Relaxed structures: amorphous Ge25Sb11Ag9Te55

A learned potential made each cell by melting and quenching, and DFT then relaxed it at 0 K.

A cell of the glass, with its volume free (9 Ag, 25 Ge, 11 Sb and 55 Te atoms), relaxed in r2SCAN+rVV10:
100
Lattice="14.6921 0 0 0 14.6921 0 0 0 14.6921" pbc="T T T"
Te 10.642 1.49 0.166
Ag 1.032 4.074 0.214
Te 14.485 14.434 0.167
Ag 3.913 3.194 0.304
Ag 9.668 5.657 0.297
Ge 0.253 9.15 0.29
Ge 5.703 10.311 0.263
Te 11.483 11.647 0.613
Te 1.643 11.331 0.714
Ge 3.445 9.385 1.002
Te 8.331 14.011 1.306
Te 3.102 0.733 1.494
Te 14.208 2.16 1.561
Ge 5.711 6.704 1.691
Ag 9.892 3.317 2.135
Ag 7.479 10.266 2.1
Te 8.184 7.441 2.152
Te 11.595 5.341 2.392
Te 14.092 8.083 2.523
Ge 13.63 12.843 2.462
Te 7.363 2.556 2.588
Te 2.086 5.344 2.578
Te 4.98 4.289 2.696
Sb 5.181 14.279 3.08
Sb 3.764 7.922 3.313
Te 11.873 0.092 3.444
Ge 1.509 1.788 3.368
Ge 11.522 9.296 3.432
Ge 9.586 13.473 3.536
Ge 0.651 10.082 3.934
Te 5.573 10.106 4.229
Te 9.159 10.976 4.212
Te 3.623 12.141 4.169
Te 0.824 13.954 4.165
Ge 10.433 5.592 4.693
Sb 0.62 5.796 5.019
Te 12.966 11.016 4.964
Te 7.856 6.118 5.06
Ge 7.127 2.107 5.184
Te 4.642 1.289 5.364
Te 13.712 2.493 5.646
Te 8.183 14.381 5.575
Te 11.757 7.657 5.67
Te 1.634 8.313 5.792
Ge 13.284 14.455 5.797
Ge 1.589 1.746 6.212
Ag 7.173 11.621 6.201
Te 10.541 3.514 6.302
Te 2.677 4.333 6.418
Sb 7.883 3.999 7.029
Ge 9.281 8.266 7.003
Te 1.629 12.066 7.311
Te 10.814 0.422 8.233
Te 9.994 10.842 8.184
Ge 5.358 6.061 8.261
Sb 12.783 11.695 8.272
Sb 4.382 14.309 8.388
Ge 13.185 2.508 8.471
Te 13.873 5.282 8.589
Sb 3.409 10.396 8.609
Te 6.596 8.479 8.69
Te 5.931 11.949 8.665
Te 0.891 1.283 8.941
Te 6.677 1.221 8.993
Te 10.107 6.483 8.973
Te 13.646 9.061 8.976
Ge 8.532 13.771 9.088
Sb 1.796 4.434 9.195
Te 3.015 7.023 9.344
Ag 0.499 13.209 9.563
Ge 8.386 7.783 10.456
Te 6.304 4.93 10.574
Ge 11.539 0.172 10.723
Ge 11.951 7.873 10.827
Sb 4.637 2.424 10.992
Te 9.97 9.885 11.12
Te 12.945 12.669 11.058
Ag 13.536 5.552 11.245
Te 2.371 11.009 11.198
Te 3.524 14.273 11.19
Sb 0.859 8.617 11.331
Te 13.263 2.061 11.556
Te 9.231 14.103 11.749
Ge 4.286 6.199 12.053
Te 9.784 4.553 12.405
Te 5.828 9.586 12.422
Ge 5.973 13.763 12.361
Te 2.642 3.991 12.585
Ag 8.709 2.03 12.762
Ge 7.563 7.664 12.822
Te 13.42 9.684 12.933
Te 6.034 1.679 13.362
Ge 11.877 3.392 13.368
Ge 12.003 13.945 13.814
Te 13.473 5.442 13.925
Te 9.765 8.53 13.905
Te 6.333 5.596 14.01
Te 2.233 7.632 14.055
Sb 8.74 11.534 14.613
Te 4.877 12.769 14.658

A cell of the glass, with its volume free (9 Ag, 25 Ge, 11 Sb and 55 Te atoms), relaxed in r2SCAN+rVV10:
100
Lattice="14.7026 0 0 0 14.7026 0 0 0 14.7026" pbc="T T T"
Ge 8.169 4.901 0.041
Te 10.176 8.22 0.065
Ag 0.278 12.297 0.076
Ge 13.45 8.056 0.816
Te 1.823 0.155 0.854
Sb 4.504 3.343 0.869
Te 6.113 9.3 0.904
Te 10.657 5.162 1.045
Te 5.786 13.514 1.009
Te 14.119 3.534 1.397
Ge 10.822 11.99 1.387
Ge 11.845 1.162 1.462
Te 9.49 14.376 1.628
Te 7.208 2.902 1.716
Ge 4.159 0.765 1.963
Ge 8.39 8.533 2.049
Te 14.34 10.348 2.049
Te 4.44 7.397 2.083
Ag 0.49 13.355 2.864
Te 9.201 10.757 3.335
Te 13.209 6.907 3.361
Te 7.965 6.578 3.624
Te 12.721 14.31 3.624
Te 2.804 12.176 3.742
Sb 2.566 8.744 3.902
Ag 10.6 6.743 4.124
Te 1.506 2.419 4.211
Te 2.07 5.978 4.226
Ge 13.22 9.408 4.261
Te 4.48 14.367 4.456
Te 10.105 3.254 4.559
Ge 14.541 0.678 5.222
Te 5.501 2.987 5.178
Te 8.283 14.023 5.237
Ge 6.146 10.731 5.342
Sb 10.718 9.443 5.363
Sb 5.072 6.057 5.709
Te 13.763 4.583 5.946
Ge 3.366 1.697 5.962
Sb 10.702 0.883 6.063
Te 0.311 9.668 6.123
Te 4.249 8.881 6.223
Te 10.95 5.061 6.467
Ge 2.505 11.69 6.507
Te 11.46 12.042 6.522
Ag 7.009 1.308 6.712
Te 2.633 5.278 7.089
Te 5.151 12.568 7.117
Te 0.733 13.721 7.06
Te 13.357 2.097 7.185
Te 7.935 10.077 7.335
Ge 8.909 12.554 7.345
Te 6.989 6.818 7.721
Sb 1.986 1.491 8.391
Te 9.409 1.932 8.416
Ag 14.669 5.855 8.355
Ag 8.817 4.955 8.51
Te 12.915 7.988 8.791
Ge 12.364 11.477 9.02
Te 6.131 0.616 9.289
Ge 14.539 10.103 9.291
Sb 6.056 3.434 9.423
Ge 9.556 14.108 9.392
Ge 5.003 10.648 9.483
Te 3.29 3.88 9.717
Te 2.651 12.057 9.705
Te 12.171 14.045 9.73
Sb 12.156 3.614 10.104
Ge 5.595 6.563 10.236
Te 10.176 10.585 10.19
Te 3.408 8.319 10.277
Sb 3.495 0.041 10.395
Te 10.334 5.625 10.75
Te 0.04 4.545 10.863
Te 0.48 14.542 11.174
Te 7.413 8.192 11.34
Sb 11.974 8.1 11.476
Te 8.856 14.063 11.908
Te 13.887 10.279 12.04
Te 6.011 11.505 11.978
Ge 6.041 3.643 12.09
Ag 1.462 11.977 12.216
Ge 10.939 12.284 12.251
Ag 1.695 8.948 12.538
Ge 5.016 8.995 12.561
Te 11.897 2.291 12.676
Te 8.531 3.178 12.718
Ge 13.756 6.232 12.67
Ge 14.345 1.24 13.166
Te 4.744 1.676 13.248
Te 4.74 5.586 13.242
Sb 4.028 12.998 13.453
Ag 7.111 7.121 13.952
Ge 12.626 4.468 14.143
Te 9.22 10.913 14.161
Te 1.036 6.873 14.294
Ge 7.485 0.873 14.43
Te 12.912 14.044 14.366
Ge 1.36 2.628 14.47
Te 2.651 10.793 14.562

A cell of the glass, with its volume free (9 Ag, 25 Ge, 11 Sb and 55 Te atoms), relaxed in r2SCAN+rVV10:
100
Lattice="14.5626 0 0 0 14.5626 0 0 0 14.5626" pbc="T T T"
Ge 4.2 7.918 0.072
Te 0.8 2.479 0.519
Te 8.716 4.187 0.501
Sb 9.492 0.694 0.647
Te 12.9 5.85 0.624
Te 14.027 12.337 0.643
Ge 12.839 1.691 0.688
Ge 10.372 7.073 0.734
Te 2.003 9.598 0.735
Ag 7.234 11.924 0.661
Te 4.26 3.901 0.897
Ag 14.253 8.238 1.046
Te 11.653 9.404 1.079
Te 3.035 13.72 1.132
Te 6.526 9.033 1.297
Te 9.938 12.662 1.606
Ge 3.726 6.29 2.036
Ge 12.579 14.059 2.143
Ge 6.094 2.529 2.42
Ge 1.4 11.688 2.485
Ge 4.957 0.237 2.709
Te 12.203 3.386 2.708
Te 1.217 6.022 2.93
Ge 7.775 4.59 2.998
Te 9.292 6.87 3.181
Te 6.338 12.615 3.209
Te 0.272 0.135 3.589
Te 5.144 9.349 3.725
Te 10.628 1.323 3.889
Sb 5.438 6.53 4.127
Te 13.567 10.275 4.112
Ge 14.531 2.829 4.164
Te 9.382 10.159 4.31
Sb 8.938 13.015 4.587
Ge 9.091 3.302 4.739
Te 3.431 0.784 4.834
Te 11.74 6.723 4.884
Sb 1.365 8.481 4.891
Ge 2.29 4.549 4.996
Te 4.9 3.115 5.205
Te 2.761 11.199 5.621
Ag 7.034 10.016 5.713
Sb 0.136 12.454 5.879
Te 7.413 1.709 5.986
Ge 11.493 10.052 6.065
Te 3.531 6.694 6.213
Te 11.47 12.831 6.403
Te 13.315 2.879 6.57
Sb 10.483 4.803 6.617
Te 8.157 6.508 6.673
Te 14.099 7.156 6.815
Ge 0.626 4.68 6.933
Te 7.389 12.524 7.14
Te 1.485 0.017 7.729
Ge 4.091 13.731 7.662
Te 5.719 9.002 7.956
Te 6.591 4.689 8.084
Ag 2.94 10.125 8.157
Te 9.75 1.207 8.383
Te 0.049 10.678 8.354
Ge 9.809 12.985 8.601
Te 9.946 9.339 8.962
Te 4.958 1.448 9.062
Te 1.611 4.495 9.391
Te 2.478 7.783 9.51
Ge 0.46 13.058 9.601
Sb 7.288 10.619 9.688
Te 12.636 14.22 9.673
Ge 12.444 9.934 9.875
Te 4.058 12.014 9.865
Te 14.56 2.335 10.139
Sb 5.282 7.096 10.133
Te 10.196 4.717 10.269
Ge 7.762 5.746 10.271
Te 6.537 14.379 10.592
Te 13.194 7.415 10.69
Sb 8.677 1.92 10.91
Ag 10.243 7.46 11.122
Ge 13.13 4.178 11.44
Ge 2.053 12.55 11.525
Te 6.092 4.133 11.74
Ge 1.078 8.22 11.745
Te 2.531 0.595 11.93
Te 6.021 9.238 12.005
Te 12.789 11.17 12.201
Ge 12.733 13.944 12.294
Sb 9.993 14.314 12.515
Te 8.345 11.968 12.619
Ag 0.996 10.559 12.844
Ge 5.001 14.456 12.868
Te 2.068 6.056 13.068
Te 11.563 2.764 13.154
Ag 12.423 8.068 13.216
Te 8.612 7.796 13.343
Ag 10.323 10.151 13.258
Ge 0.015 4.462 13.461
Ag 0.438 14.498 13.675
Te 4.569 12.088 13.984
Sb 6.452 5.614 14.109
Te 6.734 1.361 14.353

A cell of the glass, with its volume free (9 Ag, 25 Ge, 11 Sb and 55 Te atoms), relaxed in r2SCAN+rVV10:
100
Lattice="14.6534 0 0 0 14.6534 0 0 0 14.6534" pbc="T T T"
Te 12.463 12.185 0.12
Ge 4.228 12.925 0.221
Ge 14.29 3.213 0.483
Ge 7.574 5.262 0.558
Sb 7.089 0.297 0.97
Ag 1.65 0.278 1.245
Ge 2.699 5.632 1.237
Te 3.516 8.243 1.223
Te 11.242 5.684 1.48
Ag 0.059 11.106 1.716
Sb 13.45 14.523 1.686
Te 8.042 2.797 1.888
Te 0.163 8.353 1.871
Ag 6.205 8.349 2.006
Te 3.853 2.022 2.438
Te 7.093 11.038 2.362
Sb 5.199 13.147 2.84
Te 9.539 13.474 2.769
Ge 12.497 7.532 2.866
Te 10.907 9.638 2.863
Te 14.441 2.834 3.106
Ge 5.847 3.78 3.132
Ag 11.764 3.67 3.325
Te 11.368 0.827 3.39
Te 7.633 6.463 3.44
Ge 1.721 13.564 3.516
Te 3.171 11.282 3.597
Te 3.198 6.276 3.946
Te 13.999 12.534 4.031
Ge 9.096 8.419 4.321
Ge 0.927 7.758 4.392
Ge 7.685 10.362 4.847
Ge 3.569 2.223 5.012
Te 13.347 6.54 5.118
Te 6.28 2.336 5.471
Te 10.125 3.992 5.658
Te 2.202 0.144 5.936
Sb 2.264 4.442 5.934
Sb 11.717 10.434 5.888
Te 5.774 9.153 6.111
Te 9.311 12.099 6.101
Te 1.573 9.469 6.181
Te 5.984 13.244 6.174
Ge 14.581 2.121 6.418
Ge 7.477 4.721 6.389
Ge 4.07 11.296 6.36
Te 10.298 8.03 6.649
Te 12.985 14.601 6.983
Ge 9.357 1.828 7.262
Te 4.532 5.349 7.318
Te 12.766 3.959 7.858
Ag 8.05 9.159 7.933
Sb 4.664 0.337 8.158
Sb 0.041 12.256 8.517
Te 0.065 7.279 8.689
Te 8.62 3.901 8.82
Te 12.134 11.002 8.784
Ge 4.809 11.158 8.845
Ag 8.855 11.874 8.806
Te 11.713 1.437 9.012
Te 0.626 3.111 8.974
Te 7.234 0.142 9.272
Ag 12.14 8.152 9.33
Ge 0.895 9.693 9.5
Sb 3.438 5.049 9.91
Te 3.451 9.038 9.884
Te 3.406 13.155 9.984
Te 9.573 7.618 10.193
Te 7.035 10.454 10.231
Te 10.477 13.673 10.515
Te 3.829 2.328 10.561
Te 6.039 6.025 10.63
Sb 7.071 2.487 10.832
Te 14.651 13.363 11.174
Ag 1.047 1.666 11.311
Ge 14.407 6.932 11.28
Ge 10.364 10.168 11.677
Ag 13.006 0.96 11.78
Te 9.672 1.434 11.817
Te 12.627 5.116 11.925
Ge 6.564 12.781 11.864
Te 14.449 9.485 12.026
Ge 12.414 12.025 12.044
Ge 2.75 10.506 12.267
Te 1.808 5.952 12.701
Ge 9.568 6.92 12.702
Ge 5.337 6.864 12.984
Ge 3.221 8.176 13.229
Te 9.38 4.379 13.333
Te 5.153 0.426 13.501
Te 5.232 10.909 13.484
Te 8.669 11.851 13.471
Te 11.268 8.648 13.695
Te 1.705 2.271 13.924
Te 7.473 8.074 13.922
Te 12.273 1.777 14.285
Te 4.929 4.647 14.431
Sb 13.64 5.757 14.485
Te 1.687 12.48 14.478
Sb 9.68 14.224 14.603

A cell of the glass, with its volume free (9 Ag, 25 Ge, 11 Sb and 55 Te atoms), relaxed in r2SCAN+rVV10:
100
Lattice="14.6125 0 0 0 14.6125 0 0 0 14.6125" pbc="T T T"
Ag 13.147 13.978 0.042
Ge 4.292 9.214 0.071
Sb 2.841 2.302 0.162
Sb 9.204 4.9 0.245
Te 4.407 6.67 0.222
Te 8.148 7.488 0.295
Sb 12.874 3.861 0.714
Ge 7.696 0.57 0.829
Te 10.884 1.844 0.819
Ge 10.062 9.369 0.883
Te 1.977 10.088 0.92
Te 1.411 4.586 1.23
Ag 1.867 12.777 1.259
Te 6.191 10.438 1.481
Te 0.53 0.507 1.703
Te 11.792 12.047 1.651
Te 13.72 7.338 1.8
Te 5.09 2.616 1.894
Sb 4.838 12.849 2.135
Ge 2.9 6.448 2.544
Ge 12.454 0.652 2.745
Te 8.682 4.136 2.953
Te 10.867 8.146 3.211
Te 7.456 13.687 3.163
Ge 2.408 9.08 3.396
Ge 4.544 4.698 3.471
Te 6.813 6.068 3.657
Ge 14.509 9.06 3.653
Ge 1.032 3.575 3.836
Te 13.513 11.562 3.789
Ge 10.456 13.424 3.764
Te 12.914 3.148 3.949
Ag 11.001 5.357 3.881
Ag 0.983 13.409 3.949
Sb 3.11 1.243 4.549
Te 8.56 9.004 4.597
Te 2.99 11.466 4.611
Te 0.915 5.976 4.99
Te 8.642 1.456 5.147
Ge 9.849 11.253 5.241
Te 4.696 8.172 5.663
Te 4.255 3.555 5.86
Ge 13.416 8.433 5.855
Te 4.745 14.067 6.061
Te 0.892 0.511 6.172
Te 11.839 14.017 6.344
Te 12.066 6.216 6.357
Sb 12.871 2.066 6.693
Ge 2.988 9.897 6.749
Ag 6.29 1.677 6.76
Te 7.974 12.317 6.816
Te 10.096 3.155 6.946
Te 11.603 10.236 7.009
Te 7.609 5.424 7.081
Ag 2.205 5.151 7.283
Ge 9.374 0.132 7.413
Sb 9.749 7.831 7.367
Ge 5.622 7.091 7.838
Te 0.632 9.055 7.803
Ag 2.654 13.491 8.066
Te 4.152 11.179 8.707
Te 3.232 1.601 8.796
Te 14.519 4.173 8.823
Te 0.074 12.816 9.153
Te 3.94 5.857 9.34
Te 7.192 2.06 9.408
Te 7.083 8.602 9.41
Sb 8.753 11.154 9.43
Ag 1.256 6.857 9.474
Ge 7.982 4.559 9.574
Te 11.257 7.004 9.986
Te 10.464 4.194 10.2
Ge 1.422 2.705 10.419
Te 10.921 13.24 10.399
Ge 2.715 9.63 10.525
Te 12.5 9.711 10.467
Ge 0.366 0.41 10.657
Te 6.843 12.983 10.651
Sb 4.84 1.331 11.053
Ag 13.761 5.567 11.179
Ge 1.416 11.77 11.203
Te 6.909 6.097 11.498
Sb 8.899 0.071 11.818
Te 4.858 9.856 12.223
Te 12.809 0.795 12.252
Te 3.907 3.745 12.298
Te 0.985 7.324 12.349
Te 8.82 9.895 12.266
Te 2.257 14.077 12.315
Ge 9.384 7.211 12.354
Ge 11.277 11.302 12.36
Ge 13.659 8.994 12.723
Te 14.466 2.971 13.052
Te 14.271 11.549 13.195
Te 6.846 3.88 13.442
Sb 11.788 5.718 13.352
Ge 6.77 11.801 13.377
Te 9.193 13.183 14.225
Te 5.346 14.21 14.242
Ge 12.088 8.145 14.479

A cell of the glass, with its volume free (9 Ag, 25 Ge, 11 Sb and 55 Te atoms), relaxed in r2SCAN+rVV10:
100
Lattice="14.5472 0 0 0 14.5472 0 0 0 14.5472" pbc="T T T"
Sb 3.15 0.887 0.037
Ge 7.057 4.583 0.031
Te 4.482 4.678 0.184
Te 2.721 9.422 0.204
Ge 11.553 10.866 0.538
Ge 8.546 7.973 0.56
Ge 12.113 2.021 0.703
Te 1.054 2.734 0.981
Sb 9.665 0.914 1.149
Te 11.648 4.583 1.115
Sb 13.393 7.719 1.438
Ge 9.398 11.829 1.623
Te 13.969 10.534 1.709
Te 4.677 12.575 2.149
Te 8.101 5.368 2.318
Ge 13.869 1.348 2.422
Sb 7.255 13.686 2.545
Te 1.313 6.337 2.611
Ge 2.857 8.407 2.616
Te 5.365 7.648 2.709
Te 5.995 1.814 2.849
Te 9.173 9.466 2.878
Te 11.249 13.405 2.866
Te 0.584 13.611 3.052
Ge 3.588 0.466 3.32
Ge 5.625 4.85 3.357
Ge 6.615 9.828 3.895
Te 9.639 2.451 3.968
Te 2.7 3.262 4.418
Te 2.27 10.143 4.478
Te 11.849 6.36 4.632
Sb 12.993 10.34 4.735
Te 13.194 2.516 4.752
Ge 5.168 12.013 5.109
Ge 11.203 0.503 5.153
Ag 9.445 5.195 5.231
Ge 7.295 1.971 5.318
Ag 10.215 8.416 5.291
Te 7.759 12.977 5.254
Ag 1.639 5.961 5.366
Te 14.215 12.783 5.595
Ge 0.499 8.498 5.739
Te 6.801 4.641 5.864
Te 7.436 8.296 5.965
Ge 4.661 8.836 5.995
Te 3.81 14.281 5.981
Sb 1.169 1.404 6.078
Ge 4.423 2.556 6.528
Te 10.887 10.709 6.739
Te 3.526 6.843 7.336
Sb 11.871 6.511 7.459
Te 14.432 5.312 7.559
Sb 7.852 10.747 7.632
Te 10.384 3.578 7.838
Te 4.997 10.883 7.795
Ag 13.098 2.857 7.897
Te 9.664 0.775 8.028
Te 1.643 9.305 8.145
Te 2.351 2.756 8.295
Ge 12.323 9.261 8.442
Te 14.132 11.279 8.72
Te 13.966 0.391 8.796
Te 8.417 6.633 8.776
Te 5.993 1.693 9.195
Ag 5.597 6.313 9.217
Ge 11.588 14.367 9.728
Ge 14.42 7.844 9.861
Sb 8.239 9.09 10.046
Te 7.966 12.662 10.122
Te 3 13.122 10.08
Ge 13.83 4.025 10.27
Ge 8.301 0.76 10.433
Ge 9.45 4.567 10.404
Te 1.522 5.739 10.609
Te 6.363 4.059 10.737
Te 10.948 9.482 10.73
Ag 10.721 12.199 10.711
Te 12.043 5.938 10.885
Ge 4.429 0.523 11.015
Te 4.253 8.085 11.103
Ag 0.84 0.415 11.221
Te 11.212 1.896 11.415
Sb 5.777 10.448 11.586
Te 0.042 9.73 11.836
Te 2.873 2.344 12.084
Ge 3.579 12.126 12.553
Te 7.72 6.339 12.705
Te 13.601 2.069 12.956
Te 5.574 13.938 13.099
Ag 10.183 4.359 13.233
Ag 13.016 5.087 13.34
Te 12.09 12.749 13.266
Te 1.223 5.657 13.4
Te 8.054 2.405 13.619
Te 9.414 13.414 13.559
Sb 5.059 7.527 13.847
Ge 0.517 8.147 13.873
Te 1.405 13.336 13.857
Te 11.066 8.439 14.047
Te 6.864 10.145 14.187
